Relaxed structures from a DFT study of the aqueous cleavage of the Si-O bond of Si(OH)3-OCH3 (a cluster model of deposited SiO2) by F⁻; 3 further explicit waters

They can include metastable forms and fragments. Learned potentials proposed many of the starting structures.

The reactants' complex (1 C, 1 F, 12 H, 7 O and 1 Si atoms, charge -1, singlet), relaxed in B3LYP-D4 in a continuum of water:
22
pbc="F F F"
C -2.91 -0.072 -2.177
O -1.89 -1.014 -1.851
Si -0.654 -0.71 -0.815
O 0.15 -2.13 -0.796
O -1.292 -0.291 0.627
O 0.319 0.478 -1.384
F 0.088 1.174 2.18
O 2.27 -0.179 2.438
O 0.632 2.671 0.152
O 2.5 -2.065 0.504
H -2.48 0.846 -2.612
H -3.581 -0.532 -2.917
H -3.498 0.2 -1.285
H 1.03 -2.131 -0.33
H -0.756 0.275 1.265
H 0.408 1.326 -0.871
H 2.257 -0.58 3.319
H 1.416 0.341 2.37
H 0.417 2.189 1.001
H -0.066 3.334 0.047
H 3.214 -1.762 -0.077
H 2.428 -1.368 1.21

The products' complex (1 C, 1 F, 12 H, 7 O and 1 Si atoms, charge -1, singlet), relaxed in B3LYP-D4 in a continuum of water:
22
pbc="F F F"
C -1.84 -0.876 0.834
O -0.87 -1.819 0.394
Si 1.908 0.273 -0.342
O 1.366 1.66 0.357
O 2.717 -0.57 0.813
O 0.817 -0.537 -1.152
F 3.131 0.739 -1.323
O -1.127 0.666 -2.428
O 1.073 -2.236 2.227
O -0.739 2.867 -0.893
H -2.467 -1.353 1.602
H -1.363 0.018 1.275
H -2.49 -0.551 0.003
H 0.621 2.133 -0.094
H 2.169 -1.172 1.377
H -0.241 -1.355 -0.242
H -1.938 0.202 -2.171
H -0.38 0.174 -1.955
H 0.797 -1.846 3.07
H 0.285 -2.143 1.627
H -0.466 3.601 -1.464
H -0.965 2.124 -1.514

An intermediate (1 C, 1 F, 12 H, 7 O and 1 Si atoms, charge -1, singlet), relaxed in B3LYP-D4 in a continuum of water:
22
pbc="F F F"
C -0.271 -1.28 -1.882
O -0.35 -0.24 -0.925
Si -1.25 -0.397 0.551
O -2.65 -0.841 -0.268
O -0.924 1.226 0.893
O -0.216 -1.605 1.126
F -2.142 -0.486 2.079
O 2.079 0.921 -0.948
O 1.005 3.113 0.464
O 2.525 -1.111 0.956
H -0.018 -2.249 -1.417
H 0.519 -1.034 -2.61
H -1.22 -1.398 -2.431
H -3.391 -1.026 0.325
H -1.319 1.5 1.733
H -0.471 -1.939 1.998
H 1.168 0.519 -0.959
H 1.922 1.779 -0.502
H 2.518 -0.367 0.316
H 0.272 2.459 0.582
H 0.643 3.79 -0.127
H 1.571 -1.333 1.045
